Relaxed point defects in Ac3CsS2Sb2 (R-3m)

Each is one defect in a periodic cell, named by the atoms that it adds and removes. Nearby atoms may have rearranged, and its site needn't be the most stable one. Unless it was free, the lattice is the bulk crystal's, which may come from another functional.

S in place of one Ac atom (Ac20Cs7S15Sb14, charge -1), relaxed in r2SCAN+rVV10:
56
Lattice="-11.6122 4.0226 0 -2.3224 12.0678 0 -2.3224 -1.3409 -15.8029" pbc="T T T"
Ac -4.658 2.737 -15.787
Ac -13.884 10.735 -15.781
Sb -6.967 1.306 -13.831
Sb -13.949 5.359 -13.811
Sb -9.302 5.377 -13.825
Sb -4.651 5.387 -13.818
Sb -11.597 9.394 -13.813
Sb -6.969 9.364 -13.751
Sb -13.939 13.419 -13.798
Ac -11.625 4.041 -11.764
Ac -6.976 4.017 -11.811
Ac -13.939 8.043 -11.771
Ac -6.98 12.05 -11.75
Ac -11.608 12.07 -11.768
Ac -9.289 8.039 -11.745
Ac -4.626 8.05 -11.734
S -9.317 2.705 -10.385
S -4.65 2.651 -10.393
S -6.936 6.701 -10.377
S -11.63 6.718 -10.325
S -13.916 10.723 -10.33
S -9.297 10.718 -10.32
S -4.639 10.736 -10.329
Cs -7.15 1.411 -7.977
Cs -4.638 5.152 -7.987
Cs -9.135 5.463 -7.984
Cs -11.616 9.394 -7.918
Cs -2.32 1.18 -7.759
Cs -6.829 9.484 -7.751
Cs -14.079 13.481 -7.757
S -11.234 4.25 -5.71
S -4.656 7.585 -5.742
S -7.358 12.292 -5.707
S -6.963 4.013 -5.516
S -2.297 3.954 -5.533
S -9.243 8.117 -5.546
S -11.687 12.072 -5.527
Ac -11.513 6.7 -4.168
Ac -2.396 6.654 -4.167
Ac -4.688 2.636 -4.145
Ac -9.306 2.739 -4.145
Ac -6.916 6.698 -4.14
Ac -9.301 10.799 -4.12
Sb -2.239 1.435 -2.06
Sb -7.054 9.309 -2.058
Sb -2.289 9.352 -2.073
S -4.521 10.861 -2.107
Sb -4.647 5.339 -2.015
Sb -9.304 5.357 -2.022
Sb -11.664 9.435 -2.037
Sb -9.288 13.413 -2.002
Ac -4.676 8.097 -0.057
Ac -6.892 12.021 -0.073
Ac -6.969 4.023 -0.03
Ac -9.339 8.028 -0.009
Ac -2.357 12.039 0

S in place of one Ac atom (Ac20Cs7S15Sb14, charge -3), loosely relaxed in r2SCAN+rVV10:
56
Lattice="-11.6122 4.0226 0 -2.3224 12.0678 0 -2.3224 -1.3409 -15.8029" pbc="T T T"
Ac -2.398 -1.232 -15.79
Ac -7.108 6.7 -15.79
Ac -13.882 10.713 -15.781
Sb -7.002 1.338 -13.794
Sb -13.976 5.413 -13.752
Sb -9.366 5.366 -13.756
Sb -4.666 5.405 -13.802
Sb -11.608 9.402 -13.769
Sb -6.998 9.396 -13.768
Sb -13.974 13.44 -13.786
Ac -6.997 4.028 -11.796
Ac -11.666 4.054 -11.714
Ac -13.958 8.077 -11.739
Ac -9.307 8.064 -11.738
Ac -4.643 8.077 -11.74
Ac -11.643 12.098 -11.742
Ac -7.016 12.06 -11.746
S -4.678 2.651 -10.387
S -6.935 6.732 -10.39
S -9.34 2.73 -10.344
S -11.644 6.744 -10.293
S -9.335 10.734 -10.285
S -4.681 10.748 -10.274
S -13.946 10.757 -10.281
Cs -4.654 5.035 -7.951
Cs -7.2 1.441 -7.896
Cs -8.997 5.561 -7.933
Cs -11.645 9.386 -7.852
Cs -2.317 1.222 -7.711
Cs -6.872 9.492 -7.708
Cs -14.167 13.522 -7.555
S -11.141 4.481 -5.821
S -4.818 7.42 -5.831
S -7.35 12.329 -5.703
S -2.337 4.02 -5.5
S -9.282 8.149 -5.49
S -11.603 12.004 -5.525
S -7.032 3.99 -5.44
Ac -4.674 2.659 -4.07
Ac -11.632 6.727 -4.072
Ac -6.988 6.709 -4.08
Ac -2.45 6.839 -4.088
S -2.988 9.756 -4.052
Ac -9.253 10.793 -4.057
Ac -11.805 14.78 -4.09
Sb -2.323 1.37 -2.01
Sb -9.344 5.354 -1.977
Sb -4.699 5.394 -1.984
Sb -11.646 9.444 -2.015
Sb -6.981 9.376 -2
Sb -9.326 13.451 -1.992
Sb -2.307 9.353 -1.759
Ac -2.358 4.049 -0.057
Ac -9.325 8.081 -0.058
Ac -6.943 12.067 -0.106
Ac -7.006 4.03 -0.021

S in place of one Ac atom (Ac20Cs7S15Sb14, charge -5), loosely relaxed in r2SCAN+rVV10:
56
Lattice="-11.6122 4.0226 0 -2.3224 12.0678 0 -2.3224 -1.3409 -15.8029" pbc="T T T"
Ac -4.649 2.679 -15.779
Ac -11.606 6.727 -15.775
Ac -13.945 10.751 -15.775
Ac -9.293 2.694 -15.734
Sb -6.978 1.321 -13.733
Sb -13.949 5.365 -13.746
Sb -9.29 5.391 -13.729
Sb -4.643 5.382 -13.742
Sb -11.61 9.402 -13.716
Sb -6.978 9.384 -13.732
Sb -13.944 13.431 -13.731
Ac -6.957 4.031 -11.762
Ac -11.642 4.049 -11.706
Ac -13.941 8.026 -11.719
Ac -9.28 8.06 -11.703
Ac -4.623 8.074 -11.698
Ac -6.971 12.045 -11.705
Ac -11.63 12.085 -11.718
S -4.647 10.746 -10.438
S -4.678 2.645 -10.329
S -9.29 2.75 -10.347
S -6.917 6.691 -10.335
S -11.59 6.751 -10.257
S -13.927 10.677 -10.281
S -9.345 10.749 -10.267
Cs -7.227 1.452 -7.866
Cs -4.612 5.066 -7.872
Cs -9.071 5.569 -7.86
Cs -7.049 9.344 -7.758
Cs -11.615 9.375 -7.781
Cs -13.747 13.302 -7.812
Cs -2.321 1.345 -7.714
S -4.549 10.592 -6.695
S -10.988 4.413 -5.591
S -4.668 7.263 -5.575
S -7.55 12.438 -5.604
S -6.99 4.016 -5.398
S -2.256 4.007 -5.378
S -9.309 8.128 -5.368
S -11.647 12.024 -5.363
Ac -9.354 2.719 -4.008
Ac -4.653 2.661 -4.012
Ac -11.598 6.659 -3.963
Ac -6.945 6.723 -3.999
Ac -2.398 6.73 -3.972
Ac -9.231 10.796 -3.973
Sb -2.332 1.369 -1.928
Sb -9.276 5.349 -1.876
Sb -4.68 5.36 -1.884
Sb -11.612 9.406 -1.921
Sb -6.985 9.383 -1.929
Sb -2.322 9.384 -1.927
Sb -9.288 13.457 -1.898
Ac -4.65 8.092 -0.023
Ac -6.939 12.055 -0.033
Ac -2.366 12.052 -0.029

S in place of one Ac atom (Ac20Cs7S15Sb14, charge -2, atomic moments summing to 0.5 μB), loosely relaxed in r2SCAN+rVV10:
56
Lattice="-11.6122 4.0226 0 -2.3224 12.0678 0 -2.3224 -1.3409 -15.8029" pbc="T T T"
Ac -13.875 10.728 -15.797
Ac -4.658 2.788 -15.737
Sb -6.973 1.293 -13.83
Sb -13.962 5.345 -13.796
Sb -9.297 5.364 -13.822
Sb -4.657 5.418 -13.791
Sb -11.576 9.381 -13.821
Sb -13.942 13.415 -13.806
Sb -6.969 9.358 -13.75
Ac -11.624 4.034 -11.777
Ac -6.978 4.01 -11.819
Ac -13.931 8.043 -11.784
Ac -9.285 8.035 -11.762
Ac -6.985 12.043 -11.762
Ac -11.611 12.063 -11.787
Ac -4.625 8.061 -11.74
S -4.649 2.646 -10.39
S -9.319 2.697 -10.379
S -6.934 6.696 -10.372
S -11.627 6.712 -10.325
S -13.917 10.724 -10.324
S -9.306 10.711 -10.317
S -4.637 10.737 -10.32
Cs -4.64 5.142 -7.985
Cs -9.13 5.448 -7.981
Cs -9.482 13.465 -7.967
Cs -11.625 9.387 -7.919
Cs -2.319 1.184 -7.761
Cs -14.077 13.465 -7.752
Cs -6.831 9.471 -7.747
S -11.232 4.241 -5.717
S -4.657 7.559 -5.745
S -7.354 12.283 -5.712
S -9.244 8.103 -5.565
S -2.293 3.943 -5.546
S -6.993 4.007 -5.52
S -11.68 12.046 -5.535
Ac -4.713 2.649 -4.167
Ac -11.511 6.697 -4.169
Ac -9.332 2.7 -4.117
Ac -6.922 6.701 -4.11
Ac -2.389 6.657 -4.137
Ac -9.28 10.761 -4.092
Sb -2.278 1.643 -2.03
Sb -9.317 5.315 -2.029
Sb -4.649 5.323 -2.012
Sb -7.113 9.237 -2.042
Sb -2.23 9.25 -2.036
Sb -11.664 9.401 -2.035
S -4.455 11.226 -2.035
Sb -9.268 13.404 -2.018
Ac -6.845 12.001 -0.156
Ac -4.69 8.107 -0.105
Ac -2.378 12.036 -0.053
Ac -6.967 4.016 -0.035
Ac -9.34 8.017 -0.023

Sb in place of one Cs atom (Ac21Cs6S14Sb15, charge -2), loosely relaxed in r2SCAN+rVV10:
56
Lattice="-11.6122 4.0226 0 -2.3224 12.0678 0 -2.3224 -1.3409 -15.8029" pbc="T T T"
Ac -9.267 2.672 -15.783
Ac -4.631 2.672 -15.766
Ac -11.591 6.684 -15.763
Ac -6.926 6.708 -15.779
Ac -13.916 10.713 -15.782
Ac -9.293 10.694 -15.787
Sb -6.946 1.27 -13.811
Sb -13.931 5.357 -13.764
Sb -9.219 5.381 -13.802
Sb -4.61 5.362 -13.783
Sb -11.59 9.359 -13.77
Sb -6.963 9.389 -13.796
Sb -13.991 13.43 -13.833
Ac -6.927 3.917 -11.784
Ac -11.531 4.075 -11.784
Ac -11.737 12.129 -11.849
Ac -13.916 8.042 -11.72
Ac -4.726 8.076 -11.661
Ac -9.195 8.072 -11.614
Ac -6.933 11.964 -11.616
S -6.85 6.428 -10.377
S -4.346 10.741 -10.379
S -9.635 10.915 -10.378
S -9.27 2.687 -10.309
S -4.595 2.651 -10.286
S -11.597 6.714 -10.28
S -13.965 10.73 -10.306
Sb -7.762 9.847 -9.149
Cs -2.446 1.094 -7.907
Cs -4.637 5.402 -7.885
Cs -9.166 5.583 -7.915
Cs -11.493 9.363 -7.874
Cs -9.224 13.305 -7.888
Cs -13.942 13.4 -7.893
S -11.6 4.007 -5.485
S -6.959 4.02 -5.484
S -2.31 4.007 -5.486
S -11.596 12.056 -5.471
S -4.579 8.012 -5.42
S -9.331 7.985 -5.344
S -6.944 12.124 -5.346
Ac -6.946 6.714 -4.056
Ac -9.249 10.698 -4.065
Ac -4.642 10.705 -4.057
Ac -9.272 2.678 -4.05
Ac -4.633 2.694 -4.02
Ac -11.621 6.679 -4.018
Ac -2.294 6.681 -4.025
Sb -2.33 1.33 -1.984
Sb -9.267 5.345 -1.991
Sb -4.628 5.369 -1.979
Sb -11.586 9.37 -1.981
Sb -6.948 9.362 -1.992
Sb -2.295 9.386 -2.002
Sb -9.286 13.397 -2.002
Ac -0.014 0.013 0.001

Sb in place of one Ac atom (Ac20Cs7S14Sb15, charge -2), relaxed in r2SCAN+rVV10:
56
Lattice="-11.6122 4.0226 0 -2.3224 12.0678 0 -2.3224 -1.3409 -15.8029" pbc="T T T"
Ac -4.683 2.738 -15.773
Ac -11.679 6.682 -15.779
Ac -13.909 10.725 -15.785
Sb -6.986 1.304 -13.799
Sb -13.971 5.349 -13.785
Sb -9.3 5.369 -13.803
Sb -4.653 5.401 -13.786
Sb -11.601 9.399 -13.796
Sb -6.976 9.369 -13.754
Sb -13.951 13.424 -13.788
Ac -11.625 4.034 -11.76
Ac -6.974 4.01 -11.796
Ac -13.937 8.041 -11.764
Ac -9.286 8.039 -11.751
Ac -11.621 12.07 -11.758
Ac -4.626 8.052 -11.735
Ac -6.982 12.042 -11.746
S -4.66 2.642 -10.366
S -6.942 6.71 -10.359
S -9.327 2.705 -10.346
S -11.631 6.717 -10.305
S -13.931 10.729 -10.3
S -9.312 10.718 -10.3
S -4.646 10.736 -10.306
Cs -4.63 5.143 -7.962
Cs -9.122 5.461 -7.969
Cs -7.133 1.403 -7.945
Cs -11.622 9.384 -7.903
Cs -2.317 1.176 -7.73
Cs -6.831 9.47 -7.722
Cs -14.08 13.473 -7.737
S -11.211 4.253 -5.713
S -4.651 7.56 -5.721
S -7.342 12.271 -5.668
S -2.291 3.947 -5.527
S -6.955 3.988 -5.496
S -9.245 8.104 -5.543
S -11.684 12.057 -5.532
Ac -4.674 2.634 -4.092
Ac -9.323 2.731 -4.104
Ac -11.53 6.701 -4.116
Ac -6.937 6.673 -4.113
Ac -2.39 6.653 -4.109
Ac -9.332 10.784 -4.097
Sb -4.698 10.781 -2.726
Sb -2.216 1.553 -2
Sb -9.298 5.335 -2.005
Sb -4.672 5.357 -1.996
Sb -7.132 9.234 -2.029
Sb -2.253 9.317 -2.042
Sb -11.643 9.42 -2.01
Sb -9.275 13.405 -1.996
Ac -6.881 12.025 -0.068
Ac -6.981 4.021 -0.012
Ac -4.676 8.105 -0.05
Ac -2.371 12.041 -0.024

Cs in place of one S atom (Ac21Cs8S13Sb14, charge +3), relaxed in r2SCAN+rVV10:
56
Lattice="-11.6122 4.0226 0 -2.3224 12.0678 0 -2.3224 -1.3409 -15.8029" pbc="T T T"
Ac -2.324 -1.34 -15.795
Sb -7.145 1.422 -13.867
Sb -4.636 5.153 -13.875
Sb -9.119 5.485 -13.878
Sb -13.941 5.291 -13.684
Sb -11.621 9.39 -13.739
Sb -6.902 9.419 -13.683
Sb -14.01 13.453 -13.671
Ac -5.012 0.201 -12.001
Ac -11.243 4.255 -12.016
Ac -4.645 7.609 -12.015
Ac -6.971 4.016 -11.696
Ac -13.885 7.96 -11.708
Ac -9.245 8.14 -11.707
Ac -11.714 12.066 -11.71
S -4.649 2.624 -10.302
S -9.354 2.718 -10.303
S -11.577 6.653 -10.283
S -6.918 6.736 -10.305
S -14.006 10.732 -10.285
S -9.261 10.791 -10.279
Cs -4.59 10.703 -10.053
Cs -6.943 1.363 -7.852
Cs -9.28 5.34 -7.852
Cs -4.678 5.371 -7.859
Cs -11.617 9.386 -7.857
Cs -2.335 1.662 -7.717
Cs -7.253 9.229 -7.715
Cs -13.639 13.234 -7.703
S -11.633 4.011 -5.533
S -6.959 4.031 -5.453
S -4.645 8.051 -5.524
S -6.954 12.048 -5.511
S -2.341 4.056 -5.428
S -9.322 8.035 -5.42
S -11.574 12.051 -5.416
Ac -4.634 10.709 -4.072
Ac -9.275 2.71 -4.036
Ac -4.661 2.669 -4.029
Ac -11.634 6.693 -4.023
Ac -6.96 6.699 -4.029
Ac -2.323 6.715 -4.013
Ac -9.277 10.726 -4
Sb -2.34 1.277 -2.009
Sb -9.326 5.4 -2.001
Sb -4.647 5.361 -1.988
Sb -11.622 9.384 -1.969
Sb -6.949 9.378 -1.98
Sb -2.268 9.418 -2.012
Sb -9.292 13.419 -1.969
Ac -2.335 3.928 -0.093
Ac -7.034 4.07 -0.082
Ac -4.556 8.082 -0.098
Ac -9.292 8.082 -0.01
Ac -6.99 12.038 -0.006
Ac -11.589 12.061 -0.005

Cs in place of one Sb atom (Ac21Cs8S14Sb13, charge +4), relaxed in r2SCAN+rVV10:
56
Lattice="-11.6122 4.0226 0 -2.3224 12.0678 0 -2.3224 -1.3409 -15.8029" pbc="T T T"
Ac -9.285 2.68 -15.77
Sb -6.884 1.262 -13.796
Sb -14.005 5.264 -13.789
Sb -9.266 5.467 -13.787
Sb -4.699 5.474 -13.79
Sb -11.492 9.382 -13.787
Sb -14.035 13.379 -13.791
Cs -6.966 9.384 -13.647
Ac -11.657 3.936 -11.767
Ac -7.018 4.105 -11.767
Ac -13.933 8.045 -11.809
Ac -11.503 12.076 -11.768
Ac -4.64 0.358 -11.49
Ac -9.602 7.874 -11.491
Ac -4.339 7.869 -11.496
S -6.974 6.853 -10.478
S -4.765 10.649 -10.469
S -9.154 10.662 -10.47
S -9.288 2.685 -10.364
S -4.653 2.89 -10.229
S -11.787 6.593 -10.229
S -13.745 10.638 -10.238
Cs -9.271 5.33 -7.882
Cs -6.958 9.383 -7.918
Cs -9.351 13.391 -7.881
Cs -13.915 13.455 -7.874
Cs -2.35 1.314 -7.828
Cs -4.636 5.395 -7.829
Cs -11.585 9.374 -7.823
S -6.972 4.016 -5.501
S -2.322 4.012 -5.468
S -11.632 4.05 -5.492
S -9.273 8.038 -5.477
S -4.599 8.064 -5.493
S -6.992 12.03 -5.492
S -11.628 12.079 -5.47
Ac -4.652 2.637 -4.137
Ac -9.322 2.707 -4.127
Ac -11.604 6.728 -4.072
Ac -6.92 6.723 -4.143
Ac -2.307 6.691 -4.07
Ac -9.31 10.71 -4.08
Ac -4.648 10.728 -4.071
Sb -4.657 5.238 -2.07
Sb -9.168 5.423 -2.068
Sb -9.39 13.478 -2.069
Sb -2.32 1.313 -1.972
Sb -11.61 9.386 -1.997
Sb -6.944 9.403 -1.968
Sb -2.354 9.406 -1.961
Ac -11.377 4.152 -0.259
Ac -4.656 7.782 -0.259
Ac -7.187 12.204 -0.262
Ac -2.294 3.999 -0.014
Ac -9.284 8.082 -0.01
Ac -11.646 12.056 -0.016

Cs in place of one Ac atom (Ac20Cs8S14Sb14, charge -2), relaxed in r2SCAN+rVV10:
56
Lattice="-11.6122 4.0226 0 -2.3224 12.0678 0 -2.3224 -1.3409 -15.8029" pbc="T T T"
Ac -9.285 2.683 -15.783
Ac -4.643 2.693 -15.794
Ac -11.62 6.703 -15.795
Ac -13.929 10.728 -15.795
Sb -6.967 1.331 -13.765
Sb -13.948 5.352 -13.765
Sb -9.286 5.37 -13.767
Sb -4.652 5.38 -13.765
Sb -11.602 9.392 -13.766
Sb -6.966 9.386 -13.771
Sb -13.938 13.422 -13.765
Ac -6.966 4.025 -11.767
Ac -13.934 8.044 -11.757
Ac -11.613 12.071 -11.752
Ac -11.622 4.041 -11.747
Ac -9.285 8.05 -11.748
Ac -4.63 8.056 -11.744
Ac -6.975 12.051 -11.743
S -9.314 2.702 -10.327
S -4.641 2.652 -10.331
S -11.614 6.723 -10.286
S -6.937 6.722 -10.33
S -13.924 10.73 -10.29
S -9.298 10.72 -10.28
S -4.64 10.733 -10.27
Cs -7.134 1.433 -7.918
Cs -4.648 5.172 -7.919
Cs -9.127 5.463 -7.916
Cs -11.616 9.385 -7.862
Cs -2.315 1.306 -7.813
Cs -6.939 9.412 -7.814
Cs -13.972 13.425 -7.814
S -11.211 4.256 -5.687
S -4.647 7.585 -5.687
S -7.361 12.299 -5.686
S -2.294 3.976 -5.476
S -9.263 8.099 -5.477
S -11.67 12.065 -5.479
S -6.972 4.025 -5.449
Cs -4.644 10.727 -4.444
Ac -9.306 2.701 -4.038
Ac -4.655 2.662 -4.04
Ac -11.583 6.687 -4.033
Ac -6.941 6.71 -4.037
Ac -2.353 6.693 -4.031
Ac -9.289 10.766 -4.032
Sb -2.314 1.407 -1.966
Sb -9.28 5.347 -1.967
Sb -4.66 5.364 -1.968
Sb -2.281 9.35 -1.967
Sb -11.612 9.39 -1.985
Sb -7.027 9.366 -1.964
Sb -9.283 13.427 -1.97
Ac -4.648 8.073 -0.041
Ac -2.343 12.05 -0.039
Ac -6.939 12.061 -0.045

Ac in place of one S atom (Ac22Cs7S13Sb14, charge +1, atomic moments summing to 0.6 μB), loosely relaxed in r2SCAN+rVV10:
56
Lattice="-11.6122 4.0226 0 -2.3224 12.0678 0 -2.3224 -1.3409 -15.8029" pbc="T T T"
Ac -11.626 6.739 -15.768
Ac -13.913 10.719 -15.763
Ac -9.32 10.712 -15.77
Sb -7.149 1.396 -13.862
Sb -4.586 5.175 -13.852
Sb -9.16 5.516 -13.838
Sb -13.95 5.274 -13.686
Sb -11.611 9.4 -13.714
Sb -6.906 9.424 -13.672
Sb -14.009 13.449 -13.708
Ac -5.147 0.279 -11.754
Ac -11.115 4.287 -11.76
Ac -6.953 4.023 -11.746
Ac -4.614 7.472 -11.744
Ac -13.838 7.897 -11.679
Ac -9.2 8.173 -11.672
Ac -4.657 10.723 -11.735
Ac -11.761 12.074 -11.673
S -9.17 2.679 -10.229
S -4.685 2.81 -10.238
S -7.029 6.612 -10.226
S -11.47 6.786 -10.221
S -13.908 10.534 -10.209
S -9.465 10.8 -10.196
Cs -13.881 13.35 -7.866
Cs -6.953 1.364 -7.806
Cs -2.314 1.414 -7.85
Cs -9.266 5.346 -7.8
Cs -4.667 5.357 -7.809
Cs -11.611 9.382 -7.806
Cs -7.052 9.359 -7.847
S -11.614 4.013 -5.459
S -4.641 8.041 -5.455
S -6.964 4.035 -5.422
S -2.34 4.011 -5.434
S -9.284 8.046 -5.428
S -11.602 12.075 -5.428
S -6.965 12.059 -5.444
Ac -9.284 2.693 -4.021
Ac -4.668 2.676 -4.002
Ac -11.629 6.711 -4.028
Ac -6.96 6.721 -4.007
Ac -2.32 6.695 -4.015
Ac -9.294 10.734 -3.985
Ac -4.649 10.711 -4.042
Sb -2.343 1.296 -1.999
Sb -9.31 5.413 -1.992
Sb -4.641 5.365 -1.968
Sb -11.62 9.382 -1.962
Sb -2.282 9.383 -1.999
Sb -6.95 9.383 -1.948
Sb -9.293 13.42 -1.95
Ac -11.613 4.025 -0.091
Ac -2.344 3.939 -0.031
Ac -7.037 4.083 -0.023
Ac -4.56 8.074 -0.029

Ac in place of one S atom (Ac22Cs7S13Sb14, charge +3, atomic moments summing to 0.6 μB), loosely relaxed in r2SCAN+rVV10:
56
Lattice="-11.6122 4.0226 0 -2.3224 12.0678 0 -2.3224 -1.3409 -15.8029" pbc="T T T"
Ac -11.606 6.756 -15.792
Ac -13.91 10.707 -15.792
Ac -9.327 10.72 -15.792
Sb -7.154 1.419 -13.851
Sb -4.599 5.184 -13.849
Sb -9.161 5.507 -13.83
Sb -13.927 5.313 -13.677
Sb -11.612 9.408 -13.71
Sb -6.93 9.39 -13.654
Sb -13.99 13.446 -13.692
Ac -4.665 10.744 -11.962
Ac -5.194 0.294 -11.747
Ac -6.955 4.026 -11.718
Ac -11.054 4.301 -11.714
Ac -4.611 7.421 -11.706
Ac -13.839 7.93 -11.659
Ac -9.25 8.162 -11.646
Ac -11.763 12.058 -11.645
S -4.675 2.779 -10.261
S -9.159 2.668 -10.227
S -7.014 6.647 -10.24
S -11.503 6.753 -10.207
S -13.908 10.548 -10.193
S -9.438 10.788 -10.207
Cs -6.957 1.362 -7.772
Cs -2.341 1.383 -7.83
Cs -4.668 5.335 -7.774
Cs -9.252 5.36 -7.764
Cs -11.61 9.379 -7.773
Cs -7.024 9.38 -7.821
Cs -13.894 13.364 -7.844
S -11.62 4.018 -5.458
S -4.636 8.04 -5.451
S -6.962 4.037 -5.406
S -2.345 4.007 -5.429
S -9.284 8.057 -5.416
S -11.607 12.076 -5.418
S -6.966 12.056 -5.433
Ac -4.64 10.71 -4.051
Ac -9.285 2.694 -4.036
Ac -4.662 2.668 -4.018
Ac -11.625 6.707 -4.045
Ac -6.959 6.725 -4.023
Ac -2.314 6.689 -4.035
Ac -9.291 10.734 -3.999
Sb -2.347 1.297 -1.991
Sb -9.316 5.419 -1.99
Sb -4.644 5.362 -1.964
Sb -2.28 9.378 -1.996
Sb -11.622 9.378 -1.949
Sb -6.944 9.39 -1.942
Sb -9.297 13.427 -1.941
Ac -2.349 3.941 -0.064
Ac -11.612 4.018 -0.135
Ac -7.037 4.09 -0.059
Ac -4.559 8.059 -0.063

Ac in place of one S atom (Ac22Cs7S13Sb14, charge +5), relaxed in r2SCAN+rVV10:
56
Lattice="-11.6122 4.0226 0 -2.3224 12.0678 0 -2.3224 -1.3409 -15.8029" pbc="T T T"
Sb -7.202 1.438 -13.889
Sb -4.628 5.109 -13.887
Sb -9.091 5.564 -13.861
Sb -11.623 9.393 -13.702
Sb -13.942 5.248 -13.618
Sb -6.875 9.453 -13.592
Sb -14.043 13.466 -13.595
Ac -5.308 0.359 -11.785
Ac -10.984 4.36 -11.818
Ac -4.617 7.324 -11.81
Ac -4.671 10.753 -11.837
Ac -6.958 4.037 -11.678
Ac -13.831 7.929 -11.633
Ac -9.25 8.182 -11.62
Ac -11.753 12.027 -11.634
S -9.216 2.662 -10.26
S -4.657 2.741 -10.254
S -6.996 6.673 -10.258
S -11.504 6.729 -10.22
S -13.937 10.597 -10.208
S -9.401 10.796 -10.183
Cs -6.97 1.376 -7.753
Cs -2.325 1.466 -7.762
Cs -4.676 5.342 -7.766
Cs -9.253 5.352 -7.766
Cs -7.098 9.319 -7.757
Cs -11.616 9.378 -7.761
Cs -13.803 13.325 -7.766
S -11.621 4.016 -5.47
S -4.631 8.04 -5.463
S -6.961 4.043 -5.396
S -2.348 4.003 -5.421
S -9.284 8.059 -5.404
S -6.963 12.048 -5.444
S -11.605 12.072 -5.405
Ac -11.627 6.703 -4.055
Ac -4.634 10.702 -4.071
Ac -9.276 2.703 -4.047
Ac -4.666 2.665 -4.032
Ac -6.951 6.723 -4.034
Ac -2.312 6.686 -4.042
Ac -9.287 10.734 -4.004
Sb -2.359 1.27 -1.997
Sb -9.327 5.428 -1.99
Sb -4.639 5.364 -1.959
Sb -2.251 9.388 -1.999
Sb -11.625 9.37 -1.94
Sb -6.939 9.385 -1.939
Sb -9.299 13.432 -1.927
Ac -11.609 4.02 -0.15
Ac -2.346 3.906 -0.117
Ac -7.044 4.115 -0.111
Ac -4.525 8.073 -0.121
Ac -9.274 8.108 -0.012
Ac -11.58 12.026 -0.014
Ac -7.017 12.052 -0.009

Ac in place of one S atom (Ac22Cs7S13Sb14, charge -1, atomic moments summing to 0.6 μB), loosely relaxed in r2SCAN+rVV10:
56
Lattice="-11.6122 4.0226 0 -2.3224 12.0678 0 -2.3224 -1.3409 -15.8029" pbc="T T T"
Sb -4.643 5.311 -13.863
Sb -9.241 5.404 -13.86
Sb -6.998 1.334 -13.838
Sb -13.934 5.371 -13.815
Sb -11.617 9.387 -13.833
Sb -6.969 9.397 -13.841
Sb -13.937 13.415 -13.843
Ac -11.468 4.114 -11.874
Ac -4.661 7.893 -11.894
Ac -4.729 0.047 -11.827
Ac -6.959 4.015 -11.793
Ac -13.902 8.02 -11.791
Ac -9.258 8.086 -11.789
Ac -11.662 12.073 -11.798
S -9.254 2.679 -10.339
S -4.664 2.754 -10.341
S -7.033 6.643 -10.335
S -11.569 6.81 -10.33
S -13.946 10.691 -10.328
S -9.388 10.758 -10.329
Ac -4.535 10.624 -9.617
Cs -6.871 1.327 -7.956
Cs -9.363 5.303 -7.961
Cs -4.685 5.437 -7.955
Cs -11.608 9.387 -7.913
Cs -2.338 1.76 -7.835
Cs -7.362 9.184 -7.826
Cs -13.466 13.138 -7.765
S -11.597 4.016 -5.525
S -6.968 4.017 -5.524
S -4.641 8.027 -5.532
S -6.979 12.066 -5.525
S -2.329 4.087 -5.45
S -9.347 7.994 -5.44
S -11.522 12.029 -5.408
Ac -4.663 2.68 -4.051
Ac -6.96 6.691 -4.057
Ac -4.644 10.724 -4.145
Ac -9.277 2.697 -4.041
Ac -11.638 6.688 -4.024
Ac -2.326 6.722 -4.016
Ac -9.258 10.71 -4.004
Sb -2.335 1.311 -2.049
Sb -9.285 5.368 -2.03
Sb -4.643 5.355 -2.03
Sb -11.611 9.38 -2.025
Sb -6.939 9.376 -2.044
Sb -2.319 9.41 -2.049
Sb -9.278 13.411 -2.032
Ac -0.002 0.007 -0.005
Ac -6.991 4.03 -0.01
Ac -2.325 3.994 -0.034
Ac -9.293 8.053 -0.022
Ac -4.629 8.066 -0.043
Ac -11.616 12.086 -0.007
Ac -6.974 12.058 -0.021

Ac in place of one S atom (Ac22Cs7S13Sb14, charge -3), relaxed in r2SCAN+rVV10:
56
Lattice="-11.6122 4.0226 0 -2.3224 12.0678 0 -2.3224 -1.3409 -15.8029" pbc="T T T"
Ac -4.636 2.643 -15.781
Ac -9.307 2.686 -15.766
Ac -11.618 6.709 -15.776
Ac -6.954 6.73 -15.797
Ac -13.942 10.746 -15.764
Ac -9.295 10.716 -15.773
Ac -4.645 10.728 -15.758
Sb -7.012 1.336 -13.796
Sb -4.628 5.296 -13.823
Sb -13.926 5.372 -13.824
Sb -9.235 5.416 -13.82
Sb -11.621 9.384 -13.789
Sb -6.977 9.391 -13.825
Sb -13.943 13.411 -13.8
Ac -11.479 4.102 -11.857
Ac -4.668 7.909 -11.865
Ac -4.706 0.035 -11.825
Ac -6.957 4.009 -11.783
Ac -13.906 7.974 -11.758
Ac -9.243 8.1 -11.76
Ac -11.67 12.077 -11.753
S -9.197 2.67 -10.281
S -4.679 2.796 -10.278
S -7.042 6.639 -10.282
S -11.545 6.795 -10.274
S -13.913 10.611 -10.298
S -9.408 10.748 -10.272
Ac -4.642 10.711 -9.786
Cs -6.832 1.308 -7.967
Cs -9.389 5.259 -7.956
Cs -4.685 5.506 -7.958
Cs -11.611 9.396 -7.905
Cs -2.344 1.733 -7.84
Cs -7.309 9.191 -7.812
Cs -13.599 13.239 -7.834
S -11.59 4.036 -5.47
S -6.962 4.023 -5.504
S -4.651 8.022 -5.466
S -11.564 12.051 -5.452
S -6.977 12.075 -5.492
S -2.329 4.073 -5.438
S -9.34 8.007 -5.445
Ac -4.645 10.72 -4.099
Ac -9.279 2.693 -4.022
Ac -4.666 2.678 -4.012
Ac -11.633 6.694 -3.988
Ac -6.966 6.694 -4.006
Ac -2.327 6.719 -3.986
Ac -9.279 10.721 -3.978
Sb -2.338 1.307 -2.017
Sb -4.638 5.349 -2.003
Sb -9.288 5.364 -1.994
Sb -11.613 9.39 -2.006
Sb -6.948 9.382 -2.029
Sb -2.311 9.408 -2.022
Sb -9.288 13.411 -2.007
